Relaxed structures from a DFT study of IrF4 adsorbed on Ir(111)

They can include metastable forms and reference structures, such as a clean host or a free molecule. Learned potentials proposed many of the starting structures, and made any amorphous part.

A slab (F4Ir97), relaxed in rev-vdW-DF2 with the first 64 atoms held:
101
Lattice="10.9144 0 0 -5.4572 9.4522 0 0 0 27.5" pbc="T T F"
Ir 1.364 0.788 6
Ir 4.093 0.788 6
Ir 6.822 0.788 6
Ir 9.55 0.788 6
Ir 0 3.151 6
Ir 2.729 3.151 6
Ir 5.457 3.151 6
Ir 8.186 3.151 6
Ir -1.364 5.514 6
Ir 1.364 5.514 6
Ir 4.093 5.514 6
Ir 6.822 5.514 6
Ir -2.729 7.877 6
Ir 0 7.877 6
Ir 2.729 7.877 6
Ir 5.457 7.877 6
Ir 0 0 8.228
Ir 2.729 0 8.228
Ir 5.457 0 8.228
Ir 8.186 0 8.228
Ir -1.364 2.363 8.228
Ir 1.364 2.363 8.228
Ir 4.093 2.363 8.228
Ir 6.822 2.363 8.228
Ir -2.729 4.726 8.228
Ir 0 4.726 8.228
Ir 2.729 4.726 8.228
Ir 5.457 4.726 8.228
Ir -4.093 7.089 8.228
Ir -1.364 7.089 8.228
Ir 1.364 7.089 8.228
Ir 4.093 7.089 8.228
Ir 0 1.575 10.456
Ir 2.729 1.575 10.456
Ir 5.457 1.575 10.456
Ir 8.186 1.575 10.456
Ir -1.364 3.938 10.456
Ir 1.364 3.938 10.456
Ir 4.093 3.938 10.456
Ir 6.822 3.938 10.456
Ir -2.729 6.301 10.456
Ir 0 6.301 10.456
Ir 2.729 6.301 10.456
Ir 5.457 6.301 10.456
Ir -4.093 8.665 10.456
Ir -1.364 8.665 10.456
Ir 1.364 8.665 10.456
Ir 4.093 8.665 10.456
Ir 1.364 0.788 12.684
Ir 4.093 0.788 12.684
Ir 6.822 0.788 12.684
Ir 9.55 0.788 12.684
Ir 0 3.151 12.684
Ir 2.729 3.151 12.684
Ir 5.457 3.151 12.684
Ir 8.186 3.151 12.684
Ir -1.364 5.514 12.684
Ir 1.364 5.514 12.684
Ir 4.093 5.514 12.684
Ir 6.822 5.514 12.684
Ir -2.729 7.877 12.684
Ir 0 7.877 12.684
Ir 2.729 7.877 12.684
Ir 5.457 7.877 12.684
Ir 8.192 0 14.916
Ir 1.356 2.35 14.912
Ir 4.091 2.359 14.89
Ir 6.842 2.351 14.926
Ir 9.552 2.356 14.916
Ir -2.726 4.723 14.896
Ir 0.003 4.721 14.895
Ir 2.731 4.724 14.893
Ir 5.459 4.728 14.89
Ir -4.087 7.099 14.92
Ir -1.36 7.086 14.898
Ir 1.37 7.088 14.895
Ir 4.099 7.101 14.913
Ir -2.736 9.441 14.92
Ir -5.456 9.451 14.898
Ir 0.003 9.45 14.896
Ir 0.012 1.556 17.101
Ir 2.752 1.582 17.072
Ir 5.446 1.571 17.079
Ir 8.146 1.597 17.118
Ir 1.375 3.936 17.075
Ir 4.097 3.935 17.077
Ir 6.819 3.949 17.079
Ir -1.348 3.952 17.076
Ir -2.706 6.276 17.082
Ir 0.016 6.291 17.084
Ir 2.735 6.292 17.075
Ir 5.463 6.275 17.072
Ir -4.037 8.631 17.125
Ir 1.359 8.642 17.076
Ir -1.332 8.656 17.082
Ir 4.115 8.661 17.1
Ir 10.238 0.388 19.343
F 8.498 1.392 19.289
F -4.395 8.837 19.298
F 0.244 1.996 19.854
F 3.852 8.238 19.859

A slab (F4Ir97, net moment 0.8 μB), relaxed in rev-vdW-DF2 with the first 64 atoms held:
101
Lattice="10.9144 0 0 -5.4572 9.4522 0 0 0 27.5" pbc="T T F"
Ir 1.364 0.788 6
Ir 4.093 0.788 6
Ir 6.822 0.788 6
Ir 9.55 0.788 6
Ir 0 3.151 6
Ir 2.729 3.151 6
Ir 5.457 3.151 6
Ir 8.186 3.151 6
Ir -1.364 5.514 6
Ir 1.364 5.514 6
Ir 4.093 5.514 6
Ir 6.822 5.514 6
Ir -2.729 7.877 6
Ir 0 7.877 6
Ir 2.729 7.877 6
Ir 5.457 7.877 6
Ir 0 0 8.228
Ir 2.729 0 8.228
Ir 5.457 0 8.228
Ir 8.186 0 8.228
Ir -1.364 2.363 8.228
Ir 1.364 2.363 8.228
Ir 4.093 2.363 8.228
Ir 6.822 2.363 8.228
Ir -2.729 4.726 8.228
Ir 0 4.726 8.228
Ir 2.729 4.726 8.228
Ir 5.457 4.726 8.228
Ir -4.093 7.089 8.228
Ir -1.364 7.089 8.228
Ir 1.364 7.089 8.228
Ir 4.093 7.089 8.228
Ir 0 1.575 10.456
Ir 2.729 1.575 10.456
Ir 5.457 1.575 10.456
Ir 8.186 1.575 10.456
Ir -1.364 3.938 10.456
Ir 1.364 3.938 10.456
Ir 4.093 3.938 10.456
Ir 6.822 3.938 10.456
Ir -2.729 6.301 10.456
Ir 0 6.301 10.456
Ir 2.729 6.301 10.456
Ir 5.457 6.301 10.456
Ir -4.093 8.665 10.456
Ir -1.364 8.665 10.456
Ir 1.364 8.665 10.456
Ir 4.093 8.665 10.456
Ir 1.364 0.788 12.684
Ir 4.093 0.788 12.684
Ir 6.822 0.788 12.684
Ir 9.55 0.788 12.684
Ir 0 3.151 12.684
Ir 2.729 3.151 12.684
Ir 5.457 3.151 12.684
Ir 8.186 3.151 12.684
Ir -1.364 5.514 12.684
Ir 1.364 5.514 12.684
Ir 4.093 5.514 12.684
Ir 6.822 5.514 12.684
Ir -2.729 7.877 12.684
Ir 0 7.877 12.684
Ir 2.729 7.877 12.684
Ir 5.457 7.877 12.684
Ir 0.004 0 14.896
Ir 8.195 0.003 14.887
Ir -1.36 2.379 14.915
Ir 1.366 2.362 14.904
Ir 4.096 2.36 14.896
Ir 6.829 2.367 14.91
Ir -2.721 4.722 14.925
Ir -0.012 4.714 14.915
Ir 2.73 4.723 14.896
Ir 5.478 4.715 14.928
Ir -4.073 7.077 14.928
Ir -1.364 7.081 14.91
Ir 1.366 7.079 14.887
Ir 4.104 7.083 14.89
Ir 0.005 9.449 14.89
Ir -2.725 9.451 14.896
Ir 8.197 1.527 17.062
Ir 0.018 1.559 17.084
Ir 2.741 1.568 17.085
Ir 5.457 1.551 17.075
Ir 1.388 3.931 17.084
Ir 4.084 3.93 17.08
Ir 6.788 3.911 17.108
Ir -2.721 6.344 17.108
Ir 0.047 6.315 17.062
Ir 2.741 6.3 17.076
Ir 5.447 6.307 17.079
Ir -4.09 8.676 17.08
Ir -1.343 8.677 17.075
Ir 1.379 8.656 17.077
Ir 4.1 8.655 17.076
Ir -1.342 3.925 17.155
F 7.217 3.74 19.247
F -2.359 6.058 19.247
Ir -1.766 4.17 19.58
F -1.362 2.373 20.051
F -0.008 4.719 20.051

A slab (F4Ir97), relaxed in rev-vdW-DF2 with the first 64 atoms held:
101
Lattice="10.9144 0 0 -5.4572 9.4522 0 0 0 27.5" pbc="T T F"
Ir 1.364 0.788 6
Ir 4.093 0.788 6
Ir 6.822 0.788 6
Ir 9.55 0.788 6
Ir 0 3.151 6
Ir 2.729 3.151 6
Ir 5.457 3.151 6
Ir 8.186 3.151 6
Ir -1.364 5.514 6
Ir 1.364 5.514 6
Ir 4.093 5.514 6
Ir 6.822 5.514 6
Ir -2.729 7.877 6
Ir 0 7.877 6
Ir 2.729 7.877 6
Ir 5.457 7.877 6
Ir 0 0 8.228
Ir 2.729 0 8.228
Ir 5.457 0 8.228
Ir 8.186 0 8.228
Ir -1.364 2.363 8.228
Ir 1.364 2.363 8.228
Ir 4.093 2.363 8.228
Ir 6.822 2.363 8.228
Ir -2.729 4.726 8.228
Ir 0 4.726 8.228
Ir 2.729 4.726 8.228
Ir 5.457 4.726 8.228
Ir -4.093 7.089 8.228
Ir -1.364 7.089 8.228
Ir 1.364 7.089 8.228
Ir 4.093 7.089 8.228
Ir 0 1.575 10.456
Ir 2.729 1.575 10.456
Ir 5.457 1.575 10.456
Ir 8.186 1.575 10.456
Ir -1.364 3.938 10.456
Ir 1.364 3.938 10.456
Ir 4.093 3.938 10.456
Ir 6.822 3.938 10.456
Ir -2.729 6.301 10.456
Ir 0 6.301 10.456
Ir 2.729 6.301 10.456
Ir 5.457 6.301 10.456
Ir -4.093 8.665 10.456
Ir -1.364 8.665 10.456
Ir 1.364 8.665 10.456
Ir 4.093 8.665 10.456
Ir 1.364 0.788 12.684
Ir 4.093 0.788 12.684
Ir 6.822 0.788 12.684
Ir 9.55 0.788 12.684
Ir 0 3.151 12.684
Ir 2.729 3.151 12.684
Ir 5.457 3.151 12.684
Ir 8.186 3.151 12.684
Ir -1.364 5.514 12.684
Ir 1.364 5.514 12.684
Ir 4.093 5.514 12.684
Ir 6.822 5.514 12.684
Ir -2.729 7.877 12.684
Ir 0 7.877 12.684
Ir 2.729 7.877 12.684
Ir 5.457 7.877 12.684
Ir 0.002 0.003 14.89
Ir -1.358 2.376 14.912
Ir 1.37 2.374 14.92
Ir 4.097 2.361 14.898
Ir 6.827 2.362 14.895
Ir -2.722 4.727 14.916
Ir 0.001 4.726 14.897
Ir 2.722 4.716 14.92
Ir 5.461 4.725 14.896
Ir -4.073 7.078 14.926
Ir -1.362 7.083 14.916
Ir 1.356 7.077 14.912
Ir 4.092 7.086 14.89
Ir -2.726 9.45 14.896
Ir 0.003 9.448 14.895
Ir 2.731 9.451 14.894
Ir 0.006 1.551 17.072
Ir 2.751 1.551 17.082
Ir 5.473 1.566 17.083
Ir 8.192 1.567 17.075
Ir -1.342 3.936 17.1
Ir 1.42 3.906 17.126
Ir 4.125 3.931 17.082
Ir 6.816 3.917 17.076
Ir -2.768 6.324 17.118
Ir 0.013 6.283 17.1
Ir 2.753 6.309 17.073
Ir 5.446 6.298 17.079
Ir -4.096 8.676 17.079
Ir -1.348 8.68 17.076
Ir 1.375 8.663 17.075
Ir 4.097 8.662 17.077
F 1.062 4.114 19.299
Ir -0.676 5.117 19.344
F -2.416 6.121 19.288
F -1.608 3.517 19.859
F 0.245 6.723 19.861

A slab (F4Ir97), relaxed in rev-vdW-DF2 with the first 64 atoms held:
101
Lattice="10.9144 0 0 -5.4572 9.4522 0 0 0 27.5" pbc="T T F"
Ir 1.364 0.788 6
Ir 4.093 0.788 6
Ir 6.822 0.788 6
Ir 9.55 0.788 6
Ir 0 3.151 6
Ir 2.729 3.151 6
Ir 5.457 3.151 6
Ir 8.186 3.151 6
Ir -1.364 5.514 6
Ir 1.364 5.514 6
Ir 4.093 5.514 6
Ir 6.822 5.514 6
Ir -2.729 7.877 6
Ir 0 7.877 6
Ir 2.729 7.877 6
Ir 5.457 7.877 6
Ir 0 0 8.228
Ir 2.729 0 8.228
Ir 5.457 0 8.228
Ir 8.186 0 8.228
Ir -1.364 2.363 8.228
Ir 1.364 2.363 8.228
Ir 4.093 2.363 8.228
Ir 6.822 2.363 8.228
Ir -2.729 4.726 8.228
Ir 0 4.726 8.228
Ir 2.729 4.726 8.228
Ir 5.457 4.726 8.228
Ir -4.093 7.089 8.228
Ir -1.364 7.089 8.228
Ir 1.364 7.089 8.228
Ir 4.093 7.089 8.228
Ir 0 1.575 10.456
Ir 2.729 1.575 10.456
Ir 5.457 1.575 10.456
Ir 8.186 1.575 10.456
Ir -1.364 3.938 10.456
Ir 1.364 3.938 10.456
Ir 4.093 3.938 10.456
Ir 6.822 3.938 10.456
Ir -2.729 6.301 10.456
Ir 0 6.301 10.456
Ir 2.729 6.301 10.456
Ir 5.457 6.301 10.456
Ir -4.093 8.665 10.456
Ir -1.364 8.665 10.456
Ir 1.364 8.665 10.456
Ir 4.093 8.665 10.456
Ir 1.364 0.788 12.684
Ir 4.093 0.788 12.684
Ir 6.822 0.788 12.684
Ir 9.55 0.788 12.684
Ir 0 3.151 12.684
Ir 2.729 3.151 12.684
Ir 5.457 3.151 12.684
Ir 8.186 3.151 12.684
Ir -1.364 5.514 12.684
Ir 1.364 5.514 12.684
Ir 4.093 5.514 12.684
Ir 6.822 5.514 12.684
Ir -2.729 7.877 12.684
Ir 0 7.877 12.684
Ir 2.729 7.877 12.684
Ir 5.457 7.877 12.684
Ir 1.37 2.346 14.945
Ir -1.345 2.352 14.922
Ir 4.081 2.352 14.919
Ir 6.824 2.365 14.884
Ir -2.727 4.727 14.896
Ir 0.005 4.723 14.896
Ir 2.731 4.722 14.894
Ir 5.463 4.729 14.893
Ir -4.086 7.099 14.915
Ir -1.36 7.086 14.893
Ir 1.368 7.087 14.895
Ir 4.099 7.088 14.893
Ir -5.443 9.441 14.918
Ir -2.736 9.441 14.922
Ir -0.002 9.451 14.896
Ir 2.737 9.45 14.895
Ir -0.029 1.598 17.111
Ir 2.774 1.596 17.108
Ir 5.489 1.573 17.073
Ir 8.172 1.575 17.073
Ir 4.114 3.95 17.081
Ir 6.828 3.938 17.077
Ir -1.366 3.952 17.08
Ir 1.375 3.964 17.081
Ir -2.707 6.288 17.079
Ir 0.015 6.294 17.082
Ir 2.739 6.293 17.082
Ir 5.456 6.294 17.079
Ir -4.083 8.649 17.15
Ir -1.31 8.637 17.068
Ir 4.062 8.641 17.068
Ir 1.376 8.659 17.081
F 0.036 1.152 19.238
F 2.721 1.155 19.235
Ir -4.077 9.133 19.55
F -2.723 7.875 20.02
F 5.489 7.869 20.02

A slab (F4Ir97), relaxed in rev-vdW-DF2 with the first 64 atoms held:
101
Lattice="10.9144 0 0 -5.4572 9.4522 0 0 0 27.5" pbc="T T F"
Ir 1.364 0.788 6
Ir 4.093 0.788 6
Ir 6.822 0.788 6
Ir 9.55 0.788 6
Ir 0 3.151 6
Ir 2.729 3.151 6
Ir 5.457 3.151 6
Ir 8.186 3.151 6
Ir -1.364 5.514 6
Ir 1.364 5.514 6
Ir 4.093 5.514 6
Ir 6.822 5.514 6
Ir -2.729 7.877 6
Ir 0 7.877 6
Ir 2.729 7.877 6
Ir 5.457 7.877 6
Ir 0 0 8.228
Ir 2.729 0 8.228
Ir 5.457 0 8.228
Ir 8.186 0 8.228
Ir -1.364 2.363 8.228
Ir 1.364 2.363 8.228
Ir 4.093 2.363 8.228
Ir 6.822 2.363 8.228
Ir -2.729 4.726 8.228
Ir 0 4.726 8.228
Ir 2.729 4.726 8.228
Ir 5.457 4.726 8.228
Ir -4.093 7.089 8.228
Ir -1.364 7.089 8.228
Ir 1.364 7.089 8.228
Ir 4.093 7.089 8.228
Ir 0 1.575 10.456
Ir 2.729 1.575 10.456
Ir 5.457 1.575 10.456
Ir 8.186 1.575 10.456
Ir -1.364 3.938 10.456
Ir 1.364 3.938 10.456
Ir 4.093 3.938 10.456
Ir 6.822 3.938 10.456
Ir -2.729 6.301 10.456
Ir 0 6.301 10.456
Ir 2.729 6.301 10.456
Ir 5.457 6.301 10.456
Ir -4.093 8.665 10.456
Ir -1.364 8.665 10.456
Ir 1.364 8.665 10.456
Ir 4.093 8.665 10.456
Ir 1.364 0.788 12.684
Ir 4.093 0.788 12.684
Ir 6.822 0.788 12.684
Ir 9.55 0.788 12.684
Ir 0 3.151 12.684
Ir 2.729 3.151 12.684
Ir 5.457 3.151 12.684
Ir 8.186 3.151 12.684
Ir -1.364 5.514 12.684
Ir 1.364 5.514 12.684
Ir 4.093 5.514 12.684
Ir 6.822 5.514 12.684
Ir -2.729 7.877 12.684
Ir 0 7.877 12.684
Ir 2.729 7.877 12.684
Ir 5.457 7.877 12.684
Ir 1.351 2.35 14.928
Ir -1.355 2.356 14.911
Ir 4.087 2.355 14.886
Ir 6.826 2.354 14.89
Ir -2.727 4.724 14.892
Ir 0.004 4.725 14.896
Ir 2.731 4.727 14.893
Ir 5.456 4.729 14.887
Ir -4.09 7.095 14.909
Ir -1.36 7.087 14.898
Ir 1.371 7.088 14.904
Ir 4.099 7.105 14.916
Ir -2.742 9.441 14.928
Ir 0.004 9.449 14.896
Ir 2.747 9.443 14.913
Ir 5.455 9.447 14.926
Ir 0.007 1.619 17.108
Ir 2.758 1.579 17.078
Ir 5.46 1.575 17.076
Ir 8.155 1.593 17.064
Ir 1.385 3.948 17.083
Ir 4.103 3.929 17.075
Ir 6.828 3.93 17.076
Ir -1.362 3.953 17.076
Ir -2.705 6.275 17.076
Ir 0.013 6.294 17.085
Ir 2.731 6.289 17.082
Ir 5.471 6.25 17.063
Ir -4.036 8.633 17.11
Ir -1.332 8.658 17.081
Ir 1.363 8.656 17.084
Ir 4.089 8.651 17.156
F -0.345 1.337 19.238
F -4.46 8.455 19.238
Ir 4.514 8.892 19.553
F 4.093 7.091 20.021
F 2.752 9.438 20.034
